Relaxed structures from a DFT study of the Ru vacancy at the top of the slip by [001] on (110) in RuAl (Pm-3m)

They can include metastable forms and reference structures, such as a clean host or a free molecule. Learned potentials proposed many of the starting structures, and made any amorphous part.

A guest at one site (Al60Ru59, net moment 2.1 μB), relaxed in r2SCAN with the slip held:
119
Lattice="0 8.4377 0 -8.9495 0 0 -1.4916 0 21.4073" pbc="T T T"
Al -7.463 0 1.024
Al -4.474 0.002 1.012
Ru -8.951 2.109 1.049
Ru -5.969 2.109 1.041
Ru -2.979 2.109 1.04
Al -7.463 4.219 1.024
Al -4.474 4.217 1.012
Al -1.488 4.22 1.024
Ru -8.949 6.328 1.042
Ru -5.965 6.328 1.042
Ru -2.983 6.328 1.041
Al -1.488 8.437 1.024
Ru -5.96 0.001 3.122
Ru -2.99 0.002 3.123
Ru -8.949 4.223 3.137
Ru -5.96 4.218 3.122
Ru -2.99 4.217 3.123
Ru -8.949 8.434 3.137
Al -7.466 2.109 3.17
Al -4.475 2.109 3.154
Al -1.484 2.109 3.172
Al -7.456 6.328 3.162
Al -4.473 6.328 3.164
Al -1.495 6.328 3.162
Al -7.437 0.003 5.223
Al -1.512 0.003 5.222
Al -7.437 4.216 5.223
Al -4.475 4.223 5.248
Al -1.512 4.216 5.222
Al -4.475 8.434 5.248
Ru -8.949 2.109 5.32
Ru -5.96 2.109 5.266
Ru -2.991 2.109 5.267
Ru -8.95 6.328 5.267
Ru -5.966 6.328 5.274
Ru -2.983 6.328 5.276
Ru -8.949 4.222 7.322
Ru -8.949 8.435 7.322
Ru -5.982 0 7.361
Ru -2.967 0.002 7.359
Al -7.425 2.109 7.411
Al -4.476 2.109 7.373
Al -1.524 2.109 7.406
Ru -5.982 4.218 7.361
Ru -2.967 4.217 7.359
Al -7.45 6.328 7.413
Al -4.475 6.328 7.399
Al -1.5 6.328 7.413
Al -7.486 0.044 9.332
Al -1.466 0.04 9.329
Al -7.486 4.175 9.332
Al -1.466 4.179 9.329
Al -4.473 4.26 9.308
Al -4.473 8.396 9.308
Ru -5.897 2.109 9.628
Ru -3.048 2.109 9.622
Ru -8.951 6.328 9.627
Ru -5.995 6.328 9.637
Ru -2.957 6.328 9.634
Ru -4.476 0.013 11.738
Ru -4.476 4.206 11.738
Al -8.95 2.109 11.801
Ru -7.406 4.245 11.766
Ru -1.541 4.244 11.762
Ru -7.406 8.412 11.766
Ru -1.541 8.412 11.762
Al -5.971 2.109 12.048
Al -2.981 2.109 12.045
Al -8.95 6.328 12.067
Al -5.944 6.328 12.079
Al -3.005 6.328 12.076
Al -8.949 4.222 13.926
Al -8.949 8.435 13.926
Al -5.967 0.007 13.982
Al -2.982 0.008 13.979
Ru -7.491 2.109 13.968
Ru -4.475 2.109 14.015
Ru -1.46 2.109 13.965
Al -5.967 4.211 13.982
Al -2.982 4.21 13.979
Ru -7.458 6.328 14.039
Ru -4.474 6.328 14.048
Ru -1.494 6.328 14.039
Ru -7.467 0.004 16.085
Ru -4.475 0.008 16.094
Ru -1.482 0.001 16.082
Al -8.952 2.109 16.108
Al -5.986 2.109 16.105
Al -2.962 2.109 16.103
Ru -7.467 4.215 16.085
Ru -4.475 4.211 16.094
Ru -1.482 4.218 16.082
Al -8.948 6.328 16.137
Al -5.968 6.328 16.143
Al -2.983 6.328 16.145
Al -8.951 -0.001 18.202
Al -5.97 0.002 18.199
Al -2.977 0.001 18.197
Ru -7.461 2.109 18.229
Ru -4.474 2.109 18.222
Ru -1.491 2.109 18.227
Al -8.951 4.22 18.202
Al -5.97 4.217 18.199
Al -2.977 4.218 18.197
Ru -7.458 6.328 18.239
Ru -4.476 6.328 18.243
Ru -1.49 6.328 18.236
Ru -7.46 0.002 20.319
Ru -4.472 0.001 20.317
Ru -1.492 0.001 20.321
Al -8.953 2.109 20.342
Al -5.965 2.109 20.337
Al -2.981 2.109 20.337
Ru -7.46 4.217 20.319
Ru -4.472 4.218 20.317
Ru -1.492 4.218 20.321
Al -8.951 6.328 20.343
Al -5.967 6.328 20.345
Al -2.98 6.328 20.344

A guest at one site (Al60Ru59, net moment 4.4 μB), relaxed in r2SCAN with the slip held:
119
Lattice="0 8.4377 0 -8.9495 0 0 -1.4916 0 21.4073" pbc="T T T"
Al -7.469 0 1.025
Al -4.476 0 1.011
Al -1.481 0 1.026
Ru -8.949 2.115 1.047
Ru -5.963 2.109 1.046
Ru -2.986 2.108 1.044
Al -7.463 4.219 1.032
Al -4.474 4.219 1.022
Al -1.488 4.219 1.033
Ru -8.949 6.323 1.047
Ru -5.963 6.328 1.046
Ru -2.986 6.33 1.044
Ru -5.962 0 3.117
Ru -2.989 0 3.116
Ru -8.95 4.219 3.141
Ru -5.962 4.219 3.128
Ru -2.986 4.219 3.13
Ru -8.949 0 3.155
Al -7.451 2.109 3.159
Al -4.474 2.113 3.176
Al -1.5 2.109 3.158
Al -7.451 6.329 3.159
Al -4.474 6.325 3.176
Al -1.5 6.329 3.158
Al -7.456 0 5.232
Al -4.474 0 5.212
Al -1.494 0 5.225
Al -7.446 4.219 5.243
Al -4.475 4.219 5.236
Al -1.504 4.219 5.244
Ru -8.95 2.107 5.27
Ru -5.978 2.1 5.286
Ru -2.971 2.099 5.287
Ru -8.95 6.33 5.27
Ru -5.978 6.338 5.286
Ru -2.971 6.338 5.287
Ru -5.986 0 7.335
Ru -2.957 0 7.334
Ru -5.963 4.219 7.35
Ru -2.987 4.219 7.35
Al -7.47 2.115 7.389
Al -4.476 2.113 7.4
Al -1.482 2.119 7.389
Ru -8.949 4.219 7.359
Al -7.47 6.323 7.389
Al -4.476 6.324 7.4
Al -1.482 6.319 7.389
Al -7.559 0 9.209
Al -1.388 0 9.214
Al -4.472 0 9.302
Al -7.444 4.219 9.324
Al -4.475 4.219 9.316
Al -1.505 4.219 9.325
Ru -8.952 2.107 9.642
Ru -5.998 2.086 9.595
Ru -2.952 2.086 9.594
Ru -8.952 6.331 9.642
Ru -5.998 6.352 9.595
Ru -2.952 6.352 9.594
Ru -7.467 0 11.693
Ru -4.474 0 11.744
Ru -1.485 0 11.695
Ru -4.474 4.219 11.746
Ru -7.455 4.219 11.773
Ru -1.49 4.219 11.773
Al -5.972 2.106 12.042
Al -2.978 2.107 12.042
Al -5.972 6.332 12.042
Al -2.978 6.331 12.042
Al -8.95 2.117 12.066
Al -8.95 6.321 12.066
Al -8.949 0 13.955
Al -5.973 0 13.957
Al -2.976 0 13.959
Ru -7.456 2.108 14.022
Ru -4.476 2.105 14.012
Ru -1.494 2.108 14.022
Al -8.949 4.219 13.985
Al -5.959 4.219 13.975
Al -2.989 4.219 13.976
Ru -7.456 6.33 14.022
Ru -4.476 6.333 14.012
Ru -1.494 6.33 14.022
Ru -7.459 0 16.085
Ru -4.476 0 16.084
Ru -1.491 0 16.085
Al -8.95 2.111 16.133
Al -5.963 2.108 16.132
Al -2.986 2.109 16.131
Ru -7.453 4.219 16.096
Ru -4.476 4.219 16.095
Ru -1.494 4.219 16.094
Al -8.95 6.326 16.133
Al -5.963 6.33 16.132
Al -2.986 6.329 16.131
Al -8.949 0 18.198
Al -5.966 0 18.2
Al -2.984 0 18.196
Ru -7.458 2.11 18.24
Ru -4.474 2.109 18.24
Ru -1.493 2.108 18.239
Al -8.952 4.219 18.202
Al -5.965 4.219 18.209
Al -2.981 4.219 18.205
Ru -7.458 6.328 18.24
Ru -4.474 6.328 18.24
Ru -1.493 6.329 18.239
Ru -7.463 0 20.32
Ru -4.471 0 20.321
Ru -1.492 0 20.322
Al -8.951 2.11 20.348
Al -5.967 2.109 20.344
Al -2.981 2.11 20.349
Ru -7.46 4.219 20.325
Ru -4.472 4.219 20.326
Ru -1.491 4.219 20.324
Al -8.951 6.328 20.348
Al -5.967 6.329 20.344
Al -2.981 6.328 20.349

A guest at one site (Al60Ru59, net moment 5.5 μB), relaxed in r2SCAN with the slip held:
119
Lattice="0 8.4377 0 -8.9495 0 0 -1.4916 0 21.4073" pbc="T T T"
Al -7.456 0 1.017
Al -1.495 0 1.017
Ru -5.958 2.109 1.032
Ru -2.991 2.109 1.032
Al -7.456 4.219 1.017
Al -4.475 4.222 1.028
Al -1.495 4.219 1.017
Ru -8.949 6.328 1.047
Ru -5.963 6.328 1.036
Ru -2.986 6.328 1.038
Al -4.475 8.435 1.028
Ru -8.948 2.109 1.066
Ru -8.95 0.003 3.129
Ru -5.978 0.006 3.128
Ru -2.971 0.005 3.129
Al -1.507 2.109 3.149
Ru -8.95 4.216 3.129
Ru -5.978 4.213 3.128
Ru -2.971 4.213 3.129
Al -4.475 6.328 3.149
Al -7.443 2.109 3.151
Al -4.475 2.109 3.157
Al -7.446 6.328 3.163
Al -1.503 6.328 3.164
Al -4.475 0.005 5.223
Al -7.448 4.233 5.225
Al -4.475 4.213 5.223
Al -1.502 4.234 5.225
Al -7.448 8.423 5.225
Al -1.502 8.422 5.225
Ru -5.985 2.109 5.27
Ru -2.964 2.109 5.269
Ru -8.949 6.328 5.269
Ru -5.949 6.328 5.267
Ru -3.001 6.328 5.267
Ru -8.949 0.024 7.322
Ru -5.975 0.004 7.331
Ru -2.974 0.004 7.331
Ru -8.949 4.195 7.322
Ru -5.975 4.214 7.331
Ru -2.974 4.214 7.331
Al -7.449 2.109 7.401
Al -4.475 2.109 7.392
Al -1.501 2.109 7.401
Al -7.456 6.328 7.378
Al -4.476 6.328 7.393
Al -1.495 6.328 7.377
Al -7.454 0.003 9.303
Al -1.494 0.004 9.302
Al -7.454 4.216 9.303
Al -4.474 4.223 9.297
Al -1.494 4.215 9.302
Al -4.474 8.434 9.297
Ru -8.951 2.109 9.602
Ru -5.955 2.109 9.62
Ru -2.995 2.109 9.617
Ru -8.953 6.328 9.623
Ru -5.968 6.328 9.612
Ru -2.98 6.328 9.61
Ru -4.477 0.001 11.744
Ru -7.459 4.22 11.746
Ru -4.477 4.218 11.744
Ru -1.487 4.22 11.745
Ru -7.459 8.437 11.746
Ru -1.487 8.436 11.745
Al -8.949 2.109 12.051
Al -5.967 2.109 12.06
Al -2.985 2.109 12.058
Al -8.949 6.328 12.062
Al -5.966 6.328 12.057
Al -2.986 6.328 12.055
Al -8.949 0 13.974
Al -5.965 0 13.974
Al -2.983 0 13.971
Ru -7.46 2.109 14.024
Ru -4.475 2.109 14.026
Ru -1.491 2.109 14.022
Al -8.949 4.219 13.974
Al -5.965 4.218 13.974
Al -2.983 4.219 13.971
Ru -7.457 6.328 14.027
Ru -4.476 6.328 14.027
Ru -1.493 6.328 14.025
Ru -7.458 -0.001 16.094
Ru -4.474 0 16.094
Ru -1.492 0 16.093
Al -8.95 2.109 16.135
Al -5.967 2.109 16.138
Al -2.981 2.109 16.135
Ru -7.458 4.219 16.094
Ru -4.474 4.219 16.094
Ru -1.492 4.219 16.093
Al -8.951 6.328 16.136
Al -5.966 6.328 16.14
Al -2.982 6.328 16.137
Al -5.966 0.001 18.2
Al -2.981 0 18.204
Ru -7.463 2.109 18.241
Ru -4.47 2.109 18.241
Ru -1.491 2.109 18.242
Al -8.952 4.22 18.203
Al -5.966 4.217 18.2
Al -2.981 4.219 18.204
Ru -7.459 6.328 18.244
Ru -4.474 6.328 18.243
Ru -1.492 6.328 18.242
Al -8.952 8.437 18.203
Ru -7.456 0 20.32
Ru -4.477 0.001 20.32
Al -5.966 2.109 20.334
Ru -7.456 4.218 20.32
Ru -4.477 4.218 20.32
Ru -1.492 4.224 20.324
Al -5.965 6.328 20.344
Ru -1.492 8.433 20.324
Al -8.959 2.109 20.352
Al -2.973 2.109 20.352
Al -8.954 6.328 20.351
Al -2.98 6.328 20.352

A guest at one site (Al60Ru59, net moment 4.9 μB), relaxed in r2SCAN with the slip held:
119
Lattice="0 8.4377 0 -8.9495 0 0 -1.4916 0 21.4073" pbc="T T T"
Al -7.457 0 1.024
Al -4.474 0 1.013
Al -1.495 0 1.021
Ru -8.949 2.106 1.044
Ru -5.979 2.102 1.049
Ru -2.97 2.103 1.049
Al -7.449 4.219 1.024
Al -4.476 4.219 1.007
Al -1.501 4.219 1.025
Ru -8.949 6.332 1.044
Ru -5.979 6.336 1.049
Ru -2.97 6.335 1.049
Ru -5.978 0 3.122
Ru -2.967 0 3.125
Ru -8.949 4.219 3.126
Ru -5.949 4.219 3.121
Ru -3.003 4.219 3.12
Al -7.455 2.118 3.157
Al -4.475 2.104 3.159
Al -1.496 2.121 3.157
Al -7.455 6.32 3.157
Al -4.475 6.334 3.159
Al -1.496 6.317 3.157
Al -7.446 0 5.228
Al -4.475 0 5.232
Al -1.502 0 5.232
Al -7.444 4.219 5.219
Al -4.475 4.219 5.237
Al -1.506 4.219 5.218
Ru -8.95 2.107 5.263
Ru -5.979 2.104 5.259
Ru -2.971 2.104 5.259
Ru -8.95 6.33 5.263
Ru -5.979 6.334 5.259
Ru -2.971 6.334 5.259
Ru -8.948 0 7.316
Ru -5.961 0 7.342
Ru -2.987 0 7.342
Ru -8.949 4.219 7.333
Ru -5.964 4.219 7.341
Ru -2.984 4.219 7.341
Al -7.453 2.109 7.387
Al -4.476 2.112 7.375
Al -1.498 2.109 7.387
Al -7.453 6.329 7.387
Al -4.476 6.326 7.375
Al -1.498 6.329 7.387
Al -7.463 0 9.299
Al -4.474 0 9.312
Al -1.484 0 9.297
Al -7.457 4.219 9.302
Al -4.474 4.219 9.308
Al -1.492 4.219 9.3
Ru -8.952 2.113 9.604
Ru -5.965 2.108 9.613
Ru -2.984 2.108 9.612
Ru -8.952 6.324 9.604
Ru -5.965 6.33 9.613
Ru -2.984 6.329 9.612
Ru -7.452 0 11.742
Ru -1.492 0 11.74
Ru -7.456 4.219 11.746
Ru -1.49 4.219 11.744
Ru -4.476 0 11.754
Ru -4.478 4.219 11.751
Al -8.95 2.108 12.053
Al -5.967 2.11 12.057
Al -2.984 2.11 12.056
Al -8.95 6.329 12.053
Al -5.967 6.328 12.057
Al -2.984 6.328 12.056
Al -8.949 0 13.968
Al -5.966 0 13.978
Al -2.982 0 13.972
Ru -7.46 2.11 14.024
Ru -4.475 2.109 14.026
Ru -1.492 2.11 14.024
Al -8.948 4.219 13.971
Al -5.966 4.219 13.977
Al -2.983 4.219 13.972
Ru -7.46 6.328 14.024
Ru -4.475 6.328 14.026
Ru -1.492 6.327 14.024
Ru -7.463 0 16.094
Ru -4.472 0 16.095
Ru -1.49 0 16.093
Al -8.951 2.111 16.139
Al -5.966 2.108 16.135
Al -2.982 2.109 16.139
Ru -7.459 4.219 16.095
Ru -4.473 4.219 16.095
Ru -1.491 4.219 16.09
Al -8.951 6.327 16.139
Al -5.966 6.329 16.135
Al -2.982 6.328 16.139
Al -8.958 0 18.209
Al -5.967 0 18.197
Al -2.974 0 18.208
Ru -7.455 2.109 18.243
Ru -4.478 2.108 18.244
Ru -1.492 2.113 18.243
Al -8.955 4.219 18.206
Al -5.965 4.219 18.201
Al -2.978 4.219 18.207
Ru -7.455 6.329 18.243
Ru -4.478 6.329 18.244
Ru -1.492 6.325 18.243
Ru -7.455 0 20.316
Ru -4.479 0 20.315
Ru -1.492 0 20.345
Al -8.948 2.109 20.343
Al -2.984 2.11 20.343
Ru -7.457 4.219 20.315
Ru -4.476 4.219 20.317
Ru -1.491 4.219 20.325
Al -8.948 6.328 20.343
Al -2.984 6.328 20.343
Al -5.966 2.111 20.356
Al -5.966 6.326 20.356

A guest at one site (Al60Ru59, net moment 4.7 μB), relaxed in r2SCAN with the slip held:
119
Lattice="0 8.4377 0 -8.9495 0 0 -1.4916 0 21.4073" pbc="T T T"
Ru -5.974 2.109 1.042
Ru -2.974 2.109 1.044
Al -7.464 4.221 1.018
Al -4.475 4.22 1.017
Al -1.486 4.222 1.018
Ru -8.949 6.328 1.036
Ru -5.956 6.328 1.042
Ru -2.993 6.328 1.04
Al -7.464 8.435 1.018
Al -4.475 8.436 1.017
Al -1.486 8.435 1.018
Ru -8.949 0.004 3.124
Ru -5.98 0.007 3.111
Ru -2.97 0.008 3.112
Ru -8.949 4.215 3.124
Ru -5.98 4.212 3.111
Ru -2.97 4.211 3.112
Al -7.454 2.109 3.158
Al -4.476 2.109 3.168
Al -1.495 2.109 3.16
Al -7.451 6.328 3.151
Al -4.474 6.328 3.164
Al -1.5 6.328 3.152
Al -7.455 0.001 5.23
Al -1.494 0.001 5.229
Ru -8.949 2.109 5.241
Al -7.455 4.218 5.23
Al -4.476 4.223 5.214
Al -1.494 4.218 5.229
Al -4.476 8.434 5.214
Ru -5.96 2.109 5.274
Ru -2.99 2.109 5.275
Ru -8.949 6.328 5.261
Ru -5.964 6.328 5.269
Ru -2.986 6.328 5.27
Ru -5.964 0.002 7.336
Ru -2.984 0.001 7.334
Ru -8.949 4.223 7.336
Ru -5.964 4.217 7.336
Ru -2.984 4.218 7.334
Ru -8.949 8.434 7.336
Al -7.468 2.109 7.38
Al -4.476 2.109 7.398
Al -1.483 2.109 7.378
Al -7.461 6.328 7.38
Al -4.477 6.328 7.389
Al -1.488 6.328 7.379
Al -7.458 0 9.304
Al -4.473 0 9.306
Al -1.49 0.001 9.303
Al -7.458 4.219 9.304
Al -4.473 4.219 9.306
Al -1.49 4.218 9.303
Ru -8.953 2.109 9.608
Ru -5.97 2.109 9.616
Ru -2.98 2.109 9.613
Ru -8.953 6.328 9.611
Ru -5.969 6.328 9.615
Ru -2.98 6.328 9.612
Ru -7.456 0 11.748
Ru -4.475 0.001 11.749
Ru -7.456 4.219 11.748
Ru -4.475 4.218 11.749
Ru -1.49 4.22 11.747
Ru -1.49 8.437 11.747
Al -8.952 2.109 12.055
Al -5.968 2.109 12.059
Al -2.982 2.109 12.057
Al -8.951 6.328 12.056
Al -5.967 6.328 12.058
Al -2.984 6.328 12.056
Al -8.95 0 13.976
Al -5.965 0.001 13.972
Al -2.981 0 13.976
Ru -7.462 2.109 14.026
Ru -4.473 2.109 14.026
Ru -1.492 2.109 14.03
Al -8.95 4.219 13.976
Al -5.965 4.218 13.972
Al -2.981 4.219 13.976
Ru -7.459 6.328 14.026
Ru -4.475 6.328 14.026
Ru -1.492 6.328 14.025
Ru -7.454 0.001 16.095
Ru -4.478 0.001 16.095
Al -8.958 2.109 16.144
Al -5.966 2.109 16.131
Al -2.976 2.109 16.143
Ru -7.454 4.218 16.095
Ru -4.478 4.218 16.095
Ru -1.492 4.222 16.096
Al -8.953 6.328 16.14
Al -5.965 6.328 16.135
Al -2.98 6.328 16.14
Ru -1.492 8.435 16.096
Al -8.945 -0.001 18.198
Al -2.987 -0.001 18.199
Ru -7.454 2.109 18.237
Ru -4.479 2.109 18.238
Al -8.945 4.22 18.198
Al -5.966 4.221 18.215
Al -2.987 4.22 18.199
Ru -7.454 6.328 18.237
Ru -4.478 6.328 18.238
Ru -1.492 6.328 18.24
Al -5.966 8.436 18.215
Ru -1.492 2.109 18.27
Ru -7.472 0.007 20.329
Ru -4.462 0.007 20.33
Al -5.965 2.109 20.34
Ru -7.472 4.212 20.329
Ru -4.462 4.212 20.33
Ru -1.491 4.222 20.318
Al -8.938 6.328 20.346
Al -5.967 6.328 20.338
Al -2.994 6.328 20.346
Ru -1.491 8.435 20.318
Al -8.948 2.109 20.353
Al -2.985 2.109 20.352
